Relaxed point defects in Rb2CdGeSe4 (Fddd)

Each is one defect in a periodic cell, named by the atoms that it adds and removes. Nearby atoms may have rearranged, and its site needn't be the most stable one. Unless it was free, the lattice is the bulk crystal's, which may come from another functional.

One Se vacancy (Cd6Ge6Rb12Se23, charge +2), relaxed in r2SCAN:
47
Lattice="-9.8094 7.052 0 -9.8094 -7.052 0 0 7.052 11.6702" pbc="T T T"
Se -7.024 -3.702 1.334
Rb -3.941 -1.569 1.281
Rb -10.685 -1.515 1.342
Rb -7.607 5.036 1.253
Se -0.983 0.25 1.54
Se -7.584 0.451 1.609
Se -3.756 3.09 1.615
Se -10.569 2.986 1.661
Se -14.349 0.25 1.773
Cd -9.113 -4.975 2.127
Ge -15.297 2.153 2.545
Ge -2.366 1.688 2.913
Ge -9.013 1.745 2.976
Cd -5.694 1.797 2.961
Cd -12.287 1.64 3.14
Se -0.754 2.976 4.118
Se -14.235 3.211 4.244
Se -3.786 0.407 4.28
Se -7.61 3.144 4.273
Se -10.387 0.36 4.374
Rb -7.455 -1.667 4.512
Rb -3.723 5.037 4.61
Rb -10.661 5.24 4.585
Rb -12.184 8.802 7.225
Rb -8.96 1.814 7.281
Rb -15.51 1.759 7.354
Se -18.598 3.899 7.409
Se -5.537 3.975 7.399
Se -15.75 6.575 7.381
Se -12.52 -0.362 7.458
Se -12.036 3.874 7.507
Se -9.251 6.638 7.486
Ge -17.18 5.255 8.74
Cd -0.834 5.289 8.747
Cd -13.922 5.248 8.799
Ge -10.666 5.289 8.833
Cd -7.383 5.281 8.827
Ge -4.119 5.298 8.769
Se -15.8 3.894 10.118
Se -5.514 6.646 10.139
Se -18.565 6.653 10.07
Se -12.098 6.692 10.113
Rb -15.439 8.724 10.125
Se -12.518 10.961 10.079
Se -9.257 3.954 10.217
Rb -12.23 1.738 10.313
Rb -9.064 8.827 10.305

One Se vacancy (Cd6Ge6Rb12Se23, charge +1, atomic moments summing to 0.6 μB), relaxed in r2SCAN:
47
Lattice="-9.8094 7.052 0 -9.8094 -7.052 0 0 7.052 11.6702" pbc="T T T"
Rb -7.42 5.155 1.287
Se -6.979 -3.805 1.41
Rb -4.029 -1.748 1.354
Rb -10.772 -1.478 1.35
Se -1.011 0.266 1.549
Se -7.614 0.445 1.617
Se -10.529 3.042 1.617
Se -3.791 3.076 1.579
Se -14.25 0.257 1.782
Cd -9.115 -4.944 2.141
Ge -2.395 1.697 2.896
Ge -15.605 1.822 2.947
Cd -5.709 1.777 2.939
Ge -9.029 1.787 2.964
Cd -12.347 1.715 3.068
Se -0.832 3.029 4.104
Se -7.592 3.182 4.244
Se -3.806 0.408 4.272
Se -14.219 3.186 4.299
Se -10.401 0.448 4.372
Rb -7.45 -1.738 4.464
Rb -3.806 5.097 4.541
Rb -10.721 5.202 4.532
Rb -12.135 8.855 7.176
Rb -15.455 1.774 7.289
Rb -8.892 1.841 7.277
Se -12.506 -0.397 7.437
Se -18.585 3.894 7.416
Se -5.524 3.944 7.428
Se -15.778 6.617 7.377
Se -9.219 6.625 7.428
Se -12.023 3.877 7.483
Ge -17.174 5.267 8.736
Cd -13.911 5.282 8.73
Ge -10.652 5.304 8.788
Cd -7.369 5.286 8.831
Ge -4.104 5.286 8.772
Cd -0.818 5.29 8.755
Se -12.085 6.727 10.045
Se -15.764 3.909 10.082
Se -18.559 6.647 10.082
Se -5.488 6.657 10.128
Se -12.494 10.965 10.084
Se -9.271 3.999 10.206
Rb -12.237 1.726 10.307
Rb -15.343 8.69 10.265
Rb -9.004 8.811 10.306

One Rb vacancy (Cd6Ge6Rb11Se24, charge -1), relaxed in r2SCAN:
47
Lattice="-9.8094 7.052 0 -9.8094 -7.052 0 0 7.052 11.6702" pbc="T T T"
Rb -10.574 -1.523 1.23
Rb -7.361 5.011 1.232
Se -7.037 -3.949 1.516
Rb -4.06 -1.779 1.451
Se -1.135 0.456 1.497
Se -14.07 0.336 1.622
Se -7.525 0.489 1.615
Se -10.452 3.066 1.634
Se -3.911 3.218 1.651
Cd -18.797 1.765 2.751
Ge -15.54 1.68 2.899
Ge -2.443 1.85 2.904
Cd -12.267 1.731 3.043
Ge -8.992 1.764 2.964
Cd -5.712 1.791 3.056
Se -10.762 -3.826 4.125
Se -7.214 7.332 4.102
Se -10.361 0.34 4.292
Se -7.624 3.156 4.324
Rb -7.289 -1.753 4.398
Se -3.757 0.522 4.366
Se -14.22 2.979 4.379
Rb -10.642 5.314 4.395
Rb -4.058 5.313 4.559
Rb -9.028 1.737 7.21
Se -12.024 3.862 7.302
Se -18.655 4.142 7.286
Se -9.143 6.46 7.302
Se -15.78 6.74 7.326
Rb -6.289 8.649 7.304
Rb -11.724 8.967 7.308
Se -12.539 -0.342 7.522
Se -5.441 3.893 7.494
Cd -13.9 5.291 8.541
Ge -10.636 5.225 8.659
Ge -17.161 5.35 8.665
Ge -4.088 5.289 8.849
Cd -7.369 5.181 8.856
Cd -0.811 5.388 8.867
Se -15.736 3.926 9.906
Se -12.057 6.628 9.926
Se -9.318 3.844 10.077
Se -18.479 6.707 10.102
Se -5.544 6.588 10.189
Se -12.449 11.016 10.173
Rb -12.512 1.901 10.285
Rb -15.332 8.714 10.282

One Cd vacancy (Cd5Ge6Rb12Se24, charge -2), loosely relaxed in r2SCAN:
47
Lattice="-9.8094 7.052 0 -9.8094 -7.052 0 0 7.052 11.6702" pbc="T T T"
Rb -10.325 -2.234 1.428
Rb -4.055 -1.783 1.449
Rb -7.59 5.694 1.418
Se -7.023 -3.918 1.488
Se -1.127 0.42 1.459
Se -14.119 0.409 1.568
Se -7.587 0.368 1.611
Se -3.851 3.139 1.589
Se -10.387 3.187 1.64
Ge -15.611 1.758 2.919
Cd -12.286 1.763 2.919
Ge -8.985 1.765 2.917
Cd -5.683 1.76 2.917
Ge -2.365 1.757 2.913
Se -10.383 0.343 4.197
Se -3.855 0.381 4.244
Se -7.582 3.158 4.221
Se -14.122 3.115 4.265
Se -7.019 7.425 4.346
Rb -7.597 -2.176 4.41
Se -1.138 3.106 4.364
Rb -4.061 5.304 4.384
Rb -10.317 5.776 4.404
Rb -9.012 1.752 7.083
Rb -15.478 1.755 7.167
Rb -12.36 8.785 7.166
Se -12.021 4.038 7.306
Se -15.775 6.569 7.331
Se -12.496 -0.389 7.423
Se -5.493 3.933 7.407
Se -18.581 3.838 7.513
Se -9.217 6.763 7.544
Ge -17.171 5.288 8.748
Cd -13.899 5.287 8.749
Cd -0.825 5.289 8.749
Ge -10.628 5.29 8.752
Cd -7.356 5.289 8.755
Ge -4.089 5.287 8.752
Se -9.219 3.818 9.965
Se -18.579 6.736 9.986
Se -5.49 6.64 10.102
Se -12.494 10.962 10.077
Se -15.776 4.005 10.166
Se -12.025 6.542 10.192
Rb -12.354 1.79 10.332
Rb -15.473 8.816 10.335
Rb -9.018 8.832 10.422

One Cd vacancy (Cd5Ge6Rb12Se24, charge -1, atomic moments summing to 0.6 μB), relaxed in r2SCAN:
47
Lattice="-9.8094 7.052 0 -9.8094 -7.052 0 0 7.052 11.6702" pbc="T T T"
Rb -10.373 -2.113 1.416
Rb -4.053 -1.786 1.371
Rb -7.53 5.565 1.405
Se -7.103 -3.961 1.503
Se -1.041 0.486 1.481
Se -14.156 0.376 1.607
Se -7.578 0.39 1.6
Se -10.404 3.172 1.634
Se -3.817 3.174 1.632
Ge -15.622 1.757 2.915
Cd -12.296 1.764 2.92
Ge -8.99 1.765 2.917
Cd -5.679 1.761 2.914
Ge -2.361 1.764 2.916
Se -3.816 0.347 4.195
Se -10.401 0.358 4.203
Se -14.165 3.149 4.223
Se -7.573 3.135 4.232
Se -7.095 7.469 4.327
Rb -7.536 -2.044 4.422
Se -1.05 3.047 4.353
Rb -10.36 5.648 4.418
Rb -4.056 5.304 4.462
Rb -9.019 1.746 7.115
Rb -15.502 1.791 7.195
Rb -12.348 8.737 7.197
Se -12.023 4.027 7.314
Se -15.77 6.585 7.343
Se -12.494 -0.376 7.432
Se -5.49 3.927 7.411
Se -18.578 3.861 7.485
Se -9.217 6.745 7.52
Ge -17.169 5.286 8.748
Cd -13.898 5.286 8.748
Cd -0.823 5.288 8.749
Ge -10.625 5.289 8.752
Cd -7.354 5.289 8.755
Ge -4.086 5.288 8.751
Se -9.218 3.835 9.988
Se -18.576 6.712 10.014
Se -5.487 6.645 10.098
Se -12.495 10.952 10.069
Se -15.77 3.989 10.155
Se -12.027 6.552 10.184
Rb -12.344 1.838 10.303
Rb -15.496 8.777 10.305
Rb -9.028 8.836 10.39

One Ge vacancy (Cd6Ge5Rb12Se24, charge -4), relaxed in r2SCAN:
47
Lattice="-9.8094 7.052 0 -9.8094 -7.052 0 0 7.052 11.6702" pbc="T T T"
Rb -10.433 -1.64 1.447
Se -7.241 0.002 1.399
Se -10.742 3.556 1.423
Rb -4.076 -1.777 1.506
Se -14.088 0.468 1.495
Se -3.884 3.077 1.51
Rb -7.519 5.131 1.453
Se -7.1 -3.917 1.627
Se -1.065 0.41 1.606
Cd -18.795 1.76 2.918
Ge -15.418 1.762 2.915
Cd -11.72 1.764 2.917
Cd -6.236 1.762 2.915
Ge -2.555 1.761 2.914
Se -1.068 3.109 4.227
Se -7.097 7.441 4.206
Se -3.885 0.446 4.318
Se -14.092 3.06 4.337
Rb -4.073 5.3 4.323
Rb -7.518 -1.605 4.375
Se -10.74 -0.029 4.41
Se -7.24 3.523 4.43
Rb -10.44 5.166 4.386
Rb -9.007 1.753 6.734
Rb -15.561 1.633 7.174
Rb -12.257 8.913 7.168
Se -12.483 -0.411 7.393
Se -18.556 3.901 7.436
Se -12.029 3.935 7.409
Se -5.498 3.972 7.357
Se -15.764 6.662 7.425
Se -9.231 6.703 7.467
Cd -0.84 5.287 8.747
Ge -17.171 5.289 8.752
Cd -13.898 5.288 8.751
Ge -10.618 5.287 8.752
Cd -7.332 5.287 8.751
Ge -4.086 5.287 8.751
Se -9.23 3.871 10.037
Se -15.762 3.909 10.071
Se -12.029 6.638 10.096
Se -5.498 6.598 10.148
Se -18.562 6.682 10.056
Se -12.481 10.984 10.106
Rb -12.249 1.658 10.333
Rb -15.561 8.942 10.331
Rb -9.013 8.826 10.767

One Ge vacancy (Cd6Ge5Rb12Se24, charge -3, atomic moments summing to 0.6 μB), relaxed in r2SCAN:
47
Lattice="-9.8094 7.052 0 -9.8094 -7.052 0 0 7.052 11.6702" pbc="T T T"
Rb -10.485 -1.678 1.441
Se -7.262 0.054 1.415
Se -10.709 3.491 1.437
Rb -7.464 5.163 1.442
Rb -4.074 -1.777 1.485
Se -14.084 0.46 1.517
Se -3.888 3.085 1.532
Se -7.101 -3.924 1.615
Se -1.063 0.419 1.591
Cd -18.795 1.762 2.917
Ge -15.439 1.762 2.916
Cd -11.879 1.763 2.916
Cd -6.084 1.762 2.914
Ge -2.534 1.76 2.914
Se -1.067 3.102 4.241
Se -7.1 7.447 4.218
Se -3.888 0.436 4.296
Se -14.085 3.067 4.315
Rb -4.075 5.298 4.344
Rb -7.459 -1.637 4.389
Se -10.709 0.035 4.395
Se -7.26 3.47 4.413
Rb -10.486 5.201 4.391
Rb -9.006 1.758 6.814
Rb -15.568 1.676 7.184
Rb -12.258 8.871 7.187
Se -12.48 -0.413 7.373
Se -18.564 3.9 7.436
Se -12.029 3.945 7.399
Se -5.503 3.956 7.356
Se -15.764 6.656 7.419
Se -9.227 6.701 7.463
Ge -4.086 5.287 8.749
Cd -0.833 5.287 8.749
Ge -17.173 5.288 8.75
Cd -13.899 5.287 8.752
Ge -10.618 5.287 8.752
Cd -7.34 5.288 8.751
Se -9.225 3.873 10.04
Se -15.765 3.918 10.081
Se -12.029 6.629 10.105
Se -5.501 6.617 10.145
Se -18.567 6.678 10.062
Se -12.48 10.988 10.126
Rb -12.254 1.7 10.315
Rb -15.569 8.899 10.318
Rb -9.01 8.821 10.687

One interstitial Se atom (Cd6Ge6Rb12Se25, charge -2), relaxed in r2SCAN:
49
Lattice="-9.8094 7.052 0 -9.8094 -7.052 0 0 7.052 11.6702" pbc="T T T"
Se -5.73 1.77 0.319
Rb -10.62 -1.782 1.316
Rb -4.401 -1.43 1.32
Rb -7.027 4.95 1.317
Se -7.163 -3.971 1.444
Se -14.078 0.459 1.428
Se -1.199 0.54 1.536
Se -10.235 2.999 1.551
Se -7.913 -0.196 2.085
Se -3.529 3.716 2.109
Cd -18.777 1.634 2.778
Ge -15.527 1.759 2.758
Cd -12.275 1.893 2.778
Cd -5.716 1.76 2.857
Ge -9.051 1.555 3.079
Ge -2.384 1.958 3.087
Se -14.207 3.177 4.132
Se -7.041 7.372 4.108
Se -3.811 0.527 4.323
Se -7.625 2.969 4.334
Rb -10.601 5.3 4.297
Se -10.716 0.564 4.458
Se -0.718 2.931 4.48
Rb -7.497 -2.164 4.643
Rb -13.727 -1.338 4.65
Rb -15.562 1.75 7.188
Rb -9.099 1.691 7.231
Se -5.379 3.797 7.205
Se -15.875 6.809 7.215
Rb -12.189 8.867 7.234
Se -12.034 3.967 7.251
Se -9.213 6.637 7.272
Se -12.408 -0.351 7.594
Se -18.663 3.905 7.572
Cd -7.322 5.157 8.472
Cd -13.934 5.424 8.461
Ge -10.626 5.294 8.616
Ge -4.101 5.197 8.684
Ge -17.153 5.39 8.676
Cd -0.82 5.293 9.026
Se -15.662 4.048 9.911
Se -5.594 6.526 9.931
Se -9.222 3.933 9.951
Se -12.037 6.631 9.966
Se -12.569 10.91 10.144
Se -18.492 6.713 10.153
Rb -15.543 8.828 10.2
Rb -12.535 2.107 10.476
Rb -8.742 8.491 10.481

One interstitial Se atom (Cd6Ge6Rb12Se25, charge -1, atomic moments summing to 0.6 μB), relaxed in r2SCAN:
49
Lattice="-9.8094 7.052 0 -9.8094 -7.052 0 0 7.052 11.6702" pbc="T T T"
Se -6.104 1.677 0.703
Rb -10.645 -1.845 1.25
Rb -7.065 4.999 1.343
Se -7.141 -3.948 1.42
Rb -4.453 -1.407 1.395
Se -14.058 0.468 1.363
Se -1.188 0.537 1.527
Se -10.201 3.058 1.54
Se -7.931 -0.157 1.878
Se -3.572 3.646 2.067
Cd -18.742 1.651 2.746
Ge -15.497 1.762 2.717
Cd -12.244 1.878 2.716
Ge -9.033 1.578 3.01
Ge -2.333 1.935 3.089
Cd -5.577 2.034 3.197
Se -14.161 3.161 4.093
Se -7.02 7.364 4.051
Se -10.646 0.437 4.314
Rb -10.622 5.295 4.305
Se -3.74 0.552 4.409
Se -7.699 2.924 4.439
Se -0.699 3.01 4.414
Rb -7.536 -2.068 4.588
Rb -13.654 -1.29 4.609
Rb -15.59 1.753 7.089
Se -12.03 3.915 7.244
Se -5.317 3.898 7.209
Se -9.201 6.63 7.232
Rb -9.249 1.554 7.271
Se -15.88 6.698 7.277
Rb -12.072 8.958 7.276
Se -12.364 -0.313 7.618
Se -8.842 10.938 7.586
Cd -7.326 5.166 8.442
Cd -13.891 5.376 8.473
Ge -10.606 5.264 8.573
Ge -17.145 5.308 8.739
Ge -4.063 5.266 8.704
Cd -0.804 5.289 9.069
Se -9.198 3.906 9.907
Se -15.621 3.951 9.914
Se -12.004 6.614 9.932
Se -5.595 6.584 9.897
Rb -15.555 8.853 10.15
Se -18.447 6.62 10.23
Se -12.589 10.991 10.207
Rb -8.847 8.536 10.372
Rb -12.735 2.008 10.504

One interstitial Rb atom (Cd6Ge6Rb13Se24, charge +1), relaxed in r2SCAN:
49
Lattice="-9.8094 7.052 0 -9.8094 -7.052 0 0 7.052 11.6702" pbc="T T T"
Rb -8.346 -1.453 0.256
Se -7.335 1.36 1.321
Rb -3.829 -1.835 1.425
Rb -7.202 5.127 1.406
Rb -11.525 -1.793 1.479
Se -14.12 0.408 1.631
Se -1.038 0.523 1.56
Se -4.017 3.032 1.697
Se -10.542 3.359 1.698
Se -7.018 -3.914 1.784
Ge -8.98 2.011 2.849
Cd -12.208 1.734 2.983
Cd -18.813 1.82 3.003
Ge -2.486 1.757 2.958
Ge -15.487 1.682 3.084
Cd -5.735 1.883 3.405
Se -10.158 0.199 3.831
Se -3.835 0.312 4.309
Se -1.111 3.153 4.297
Se -7.176 7.382 4.297
Se -14.059 2.933 4.476
Se -7.742 3.188 4.509
Rb -10.518 5.469 4.462
Rb -7.056 -1.723 4.578
Rb -4.128 5.384 4.586
Rb -9.29 1.286 6.995
Se -12.074 3.973 7.203
Rb -12.203 8.707 7.215
Rb -15.724 1.657 7.327
Se -5.279 3.701 7.324
Se -18.552 4.096 7.354
Se -9.131 6.673 7.402
Se -12.533 -0.364 7.506
Se -15.727 6.79 7.521
Cd -7.307 5.007 8.326
Ge -10.554 5.161 8.554
Ge -4.047 5.148 8.737
Cd -13.847 5.299 8.678
Ge -17.112 5.337 8.784
Cd -0.809 5.352 8.809
Se -9.192 3.507 9.584
Se -15.682 3.921 10.038
Se -11.828 6.495 10.041
Se -5.608 6.338 10.057
Se -12.424 10.893 10.083
Se -18.536 6.572 10.218
Rb -9.289 9.189 10.236
Rb -12.441 1.833 10.298
Rb -15.634 8.856 10.376

One interstitial Cd atom (Cd7Ge6Rb12Se24, charge +2), relaxed in r2SCAN:
49
Lattice="-9.8094 7.052 0 -9.8094 -7.052 0 0 7.052 11.6702" pbc="T T T"
Rb -10.428 -1.867 1.333
Rb -13.673 4.963 1.425
Se -7.503 0.525 1.546
Se -3.913 2.938 1.537
Rb -7.304 5.408 1.463
Se -0.97 0.269 1.563
Se -14.087 0.473 1.566
Se -7.097 -3.901 1.667
Se -10.361 3.28 1.703
Ge -2.438 1.537 2.867
Cd -18.793 1.76 2.937
Ge -8.941 1.895 2.942
Cd -12.187 1.728 2.96
Ge -15.498 1.753 2.985
Cd -5.675 1.694 3.327
Se -10.219 0.325 4.144
Se -3.807 0.132 4.209
Se -1.19 3.052 4.165
Se -7.526 3.193 4.335
Se -7.134 7.461 4.307
Se -14.051 2.997 4.389
Rb -7.211 -1.883 4.547
Rb -3.949 5.474 4.474
Rb -10.435 5.382 4.571
Rb -8.999 1.656 7.182
Rb -12.402 8.713 7.158
Rb -15.58 1.68 7.274
Se -11.94 3.909 7.381
Se -5.461 4.08 7.352
Se -12.457 -0.278 7.522
Se -18.548 3.819 7.473
Se -15.774 6.581 7.511
Se -9.263 6.793 7.523
Cd -7.384 5.334 8.634
Cd -13.821 5.234 8.654
Cd -0.81 5.244 8.726
Ge -4.004 5.297 8.747
Ge -17.218 5.224 8.802
Ge -10.595 5.275 8.785
Se -9.111 3.898 10.034
Se -12.484 10.881 10.014
Se -15.67 3.991 10.211
Se -12.062 6.508 10.176
Se -18.594 6.556 10.159
Rb -11.834 1.776 10.29
Se -5.514 6.418 10.285
Rb -15.643 8.887 10.317
Rb -9.496 8.898 10.358
Cd -5.699 8.751 11.593

One interstitial Cd atom (Cd7Ge6Rb12Se24, charge +1, atomic moments summing to 0.6 μB), relaxed in r2SCAN:
49
Lattice="-9.8094 7.052 0 -9.8094 -7.052 0 0 7.052 11.6702" pbc="T T T"
Rb -7.445 5.439 1.346
Rb -10.495 -1.878 1.43
Rb -13.642 5.043 1.395
Se -7.114 -3.943 1.644
Se -14.079 0.449 1.566
Se -7.497 0.475 1.611
Se -3.872 2.933 1.61
Se -10.381 3.221 1.665
Se -10.753 7.337 1.65
Ge -8.951 1.873 2.948
Ge -2.393 1.577 3
Ge -15.495 1.743 2.962
Cd -12.208 1.721 2.983
Cd -18.77 1.756 3.028
Cd -5.662 1.714 3.343
Se -10.255 0.377 4.227
Se -3.819 0.166 4.316
Se -14.075 3.052 4.34
Se -7.55 3.225 4.309
Se -7.076 7.406 4.293
Se -1.083 3.027 4.364
Rb -4.047 5.331 4.416
Rb -7.165 -1.796 4.475
Rb -10.534 5.311 4.599
Rb -8.939 1.759 7.199
Se -18.578 3.943 7.238
Rb -12.385 8.645 7.236
Rb -15.577 1.722 7.251
Se -12.51 -0.331 7.368
Se -5.505 3.997 7.355
Se -15.628 6.627 7.409
Se -11.974 3.887 7.492
Se -9.25 6.717 7.535
Ge -17.219 5.32 8.649
Cd -0.797 5.289 8.579
Cd -7.36 5.305 8.726
Ge -3.997 5.253 8.678
Cd -13.884 5.189 8.826
Ge -10.603 5.264 8.851
Se -18.649 6.686 10.014
Se -12.408 10.906 9.968
Se -15.844 3.889 10.146
Se -9.129 3.91 10.13
Se -12.049 6.536 10.228
Se -5.436 6.46 10.217
Rb -11.861 1.645 10.299
Rb -15.592 8.847 10.291
Rb -9.356 8.979 10.258
Cd -5.674 8.765 11.654

One interstitial Ge atom (Cd6Ge7Rb12Se24, charge +4), loosely relaxed in r2SCAN:
49
Lattice="-9.8094 7.052 0 -9.8094 -7.052 0 0 7.052 11.6702" pbc="T T T"
Ge -7.373 -1.75 0.101
Se -7.156 -3.85 1.34
Rb -11.288 -1.73 1.334
Se -7.553 0.346 1.354
Rb -13.295 5.239 1.353
Rb -7.356 5.271 1.424
Se -14.181 0.462 1.589
Se -0.942 0.516 1.551
Se -4.026 3.01 1.597
Se -10.371 3.062 1.598
Ge -9.152 1.592 2.924
Cd -12.274 1.754 2.943
Ge -2.468 1.759 2.892
Ge -15.397 1.92 2.93
Cd -18.911 1.995 2.937
Cd -5.638 1.532 3.034
Se -10.504 0.156 4.154
Se -3.725 0.234 4.221
Se -16.984 0.763 4.191
Se -7.596 2.763 4.219
Se -14.043 3.334 4.18
Se -1.178 3.272 4.2
Rb -7.378 -1.786 4.457
Rb -10.518 5.284 4.56
Rb -4.197 5.301 4.564
Rb -9.015 1.386 7.126
Rb -15.59 2.106 7.125
Rb -12.269 8.831 7.054
Se -15.674 6.491 7.345
Se -18.708 4.096 7.353
Se -5.597 3.627 7.465
Se -9.15 6.963 7.465
Se -11.66 3.959 7.756
Se -3.079 6.625 7.752
Cd -7.375 5.293 8.201
Ge -17.183 5.288 8.731
Cd -13.821 5.267 8.827
Ge -4.177 4.896 8.872
Cd -0.928 5.321 8.857
Ge -10.571 5.695 8.87
Se -15.759 3.949 10.106
Se -18.596 6.617 10.127
Se -12.073 6.958 10.079
Se -12.493 10.683 10.089
Rb -15.536 8.487 10.233
Rb -9.03 9.149 10.241
Se -5.669 6.29 10.342
Rb -12.337 1.773 10.428
Se -9.08 4.307 10.351

One interstitial Ge atom (Cd6Ge7Rb12Se24, charge +2), relaxed in r2SCAN:
49
Lattice="-9.8094 7.052 0 -9.8094 -7.052 0 0 7.052 11.6702" pbc="T T T"
Ge -7.616 -1.779 0.153
Rb -11.08 -1.726 1.283
Se -7.402 0.712 1.372
Rb -7.245 5.18 1.403
Se -0.946 0.566 1.502
Rb -13.479 5.204 1.497
Se -6.914 -3.794 1.625
Se -10.369 3.154 1.625
Se -14.041 0.353 1.652
Se -3.901 3.166 1.655
Ge -8.958 1.75 2.892
Ge -2.388 1.822 2.901
Cd -18.749 1.921 2.885
Ge -15.35 1.732 3.024
Cd -12.158 1.722 2.987
Cd -5.613 1.782 3.125
Se -10.268 0.19 4.078
Se -3.71 0.355 4.241
Se -1.01 3.229 4.219
Se -7.142 7.539 4.218
Se -7.588 3.003 4.357
Se -13.983 3.053 4.404
Rb -10.47 5.376 4.409
Rb -7.261 -1.697 4.481
Rb -4.047 5.337 4.629
Rb -12.212 8.855 7.119
Rb -9.182 1.508 7.162
Rb -15.75 1.83 7.218
Se -12.022 3.957 7.305
Se -18.768 4.107 7.365
Se -15.861 6.693 7.411
Se -9.236 6.78 7.353
Se -5.509 3.678 7.461
Se -3.031 6.692 7.784
Cd -7.455 5.154 8.294
Cd -13.968 5.271 8.613
Ge -10.697 5.387 8.627
Ge -17.27 5.325 8.744
Ge -4.217 5.009 8.921
Cd -0.964 5.341 8.909
Se -9.277 3.942 9.936
Se -15.817 3.928 10.013
Se -12.106 6.708 9.953
Se -18.639 6.619 10.191
Rb -9.179 9.017 10.217
Se -12.539 10.773 10.172
Se -5.791 6.291 10.33
Rb -12.361 1.961 10.363
Rb -15.525 8.582 10.366

One interstitial Ge atom (Cd6Ge7Rb12Se24, charge +3, atomic moments summing to 0.7 μB), relaxed in r2SCAN:
49
Lattice="-9.8094 7.052 0 -9.8094 -7.052 0 0 7.052 11.6702" pbc="T T T"
Ge -7.443 -1.729 0.126
Rb -11.184 -1.729 1.299
Se -7.483 0.574 1.362
Rb -7.268 5.194 1.405
Se -7.002 -3.86 1.469
Se -0.991 0.53 1.486
Rb -13.414 5.184 1.469
Se -14.106 0.366 1.63
Se -10.387 3.12 1.628
Se -3.991 3.103 1.657
Cd -18.827 1.93 2.825
Ge -9.049 1.683 2.909
Ge -2.432 1.79 2.889
Cd -12.211 1.708 2.969
Ge -15.384 1.767 2.994
Cd -5.635 1.67 3.136
Se -10.357 0.153 4.104
Se -3.71 0.303 4.248
Se -1.061 3.237 4.174
Se -7.2 7.627 4.19
Se -7.606 2.911 4.306
Se -14.022 3.107 4.34
Rb -7.325 -1.804 4.461
Rb -10.474 5.351 4.472
Rb -4.077 5.325 4.606
Rb -9.114 1.44 7.146
Rb -12.202 8.892 7.085
Rb -15.748 1.903 7.184
Se -18.755 4.111 7.364
Se -15.782 6.597 7.357
Se -9.197 6.872 7.408
Se -5.539 3.677 7.469
Se -11.828 3.953 7.531
Se -3.014 6.672 7.747
Cd -7.405 5.241 8.261
Ge -17.227 5.308 8.729
Cd -13.901 5.268 8.683
Ge -10.639 5.553 8.762
Ge -4.178 4.989 8.891
Cd -0.937 5.357 8.918
Se -15.785 3.928 10.034
Se -12.115 6.848 10.002
Se -12.515 10.755 10.143
Se -9.162 4.188 10.196
Se -18.592 6.628 10.168
Rb -9.142 9.09 10.226
Se -5.697 6.353 10.302
Rb -15.505 8.532 10.29
Rb -12.439 1.89 10.396

Se in place of one Rb atom (Cd6Ge6Rb11Se25, charge +1), relaxed in r2SCAN:
48
Lattice="-9.8094 7.052 0 -9.8094 -7.052 0 0 7.052 11.6702" pbc="T T T"
Rb -10.712 -1.518 1.288
Rb -7.105 4.893 1.334
Se -7.078 -4.007 1.424
Se -1.156 0.472 1.441
Rb -4.197 -1.699 1.51
Se -14.077 0.325 1.522
Se -10.33 2.993 1.504
Se -7.501 0.37 1.673
Se -3.925 3.203 1.73
Cd -18.798 1.71 2.705
Ge -15.536 1.665 2.811
Cd -12.253 1.789 2.861
Ge -2.439 1.816 2.927
Ge -8.976 1.699 2.957
Cd -5.709 1.704 3.124
Se -7.182 7.333 4.084
Se -14.195 3.019 4.227
Se -0.921 3.146 4.176
Rb -10.455 5.361 4.166
Rb -7.567 -1.99 4.293
Se -10.444 0.369 4.277
Se -3.725 0.423 4.356
Se -7.636 3.076 4.368
Rb -3.909 5.419 4.535
Rb -15.497 1.489 7.111
Se -11.832 4.181 7.144
Rb -9.108 1.689 7.234
Se -16.018 6.417 7.213
Rb -12.332 9.103 7.197
Se -5.55 4.16 7.537
Se -12.315 -0.409 7.67
Se -9.036 7.025 7.674
Se -9.013 10.719 7.729
Cd -13.915 5.272 8.431
Ge -10.713 5.438 8.763
Ge -17.087 5.133 8.851
Ge -4.069 5.378 8.943
Cd -7.297 5.363 9.168
Se -9.16 8.861 9.186
Cd -0.871 5.348 9.348
Se -15.567 3.741 9.906
Se -12.233 6.732 9.945
Se -9.352 4.022 10.064
Se -18.361 6.545 10.241
Rb -15.439 8.712 10.237
Se -5.423 6.813 10.252
Se -12.616 10.941 10.294
Rb -12.431 2.026 10.355

Se in place of one Rb atom (Cd6Ge6Rb11Se25, charge -1), relaxed in r2SCAN:
48
Lattice="-9.8094 7.052 0 -9.8094 -7.052 0 0 7.052 11.6702" pbc="T T T"
Rb -10.716 -1.345 1.097
Rb -7.256 4.967 1.253
Se -7.048 -4.03 1.465
Se -1.174 0.445 1.482
Se -10.381 2.961 1.542
Rb -4.467 -1.499 1.608
Se -3.933 3.204 1.628
Se -14.072 0.235 1.692
Se -7.49 0.421 1.688
Cd -18.81 1.722 2.715
Ge -15.544 1.65 2.89
Ge -2.44 1.881 2.885
Ge -8.98 1.723 2.986
Cd -12.277 1.783 2.959
Cd -5.715 1.828 3.115
Se -10.736 -3.759 4.036
Se -7.224 7.344 4.126
Rb -7.53 -1.881 4.326
Se -10.413 0.365 4.311
Se -14.222 3.009 4.319
Se -7.655 3.164 4.332
Rb -10.678 5.27 4.284
Se -3.735 0.593 4.399
Rb -3.949 5.328 4.696
Se -9.028 6.323 7.105
Se -12.007 3.865 7.223
Se -15.848 6.771 7.232
Rb -12.081 9.233 7.188
Rb -9.05 1.75 7.257
Se -18.34 3.956 7.315
Rb -6.092 8.63 7.293
Se -5.41 3.825 7.662
Se -2.299 6.103 7.876
Cd -13.828 5.408 8.386
Ge -10.581 5.271 8.521
Ge -17.042 5.387 8.721
Cd -7.347 5.241 8.869
Ge -4.071 5.159 9.107
Se -9.327 9.682 9.086
Se -11.971 6.798 9.683
Cd -10.598 11.889 9.832
Se -15.526 4.068 9.939
Se -9.348 3.938 10.067
Se -18.456 6.641 10.148
Se -5.523 6.737 10.119
Rb -12.42 1.86 10.207
Rb -15.367 8.529 10.343
Se -12.867 10.879 10.774
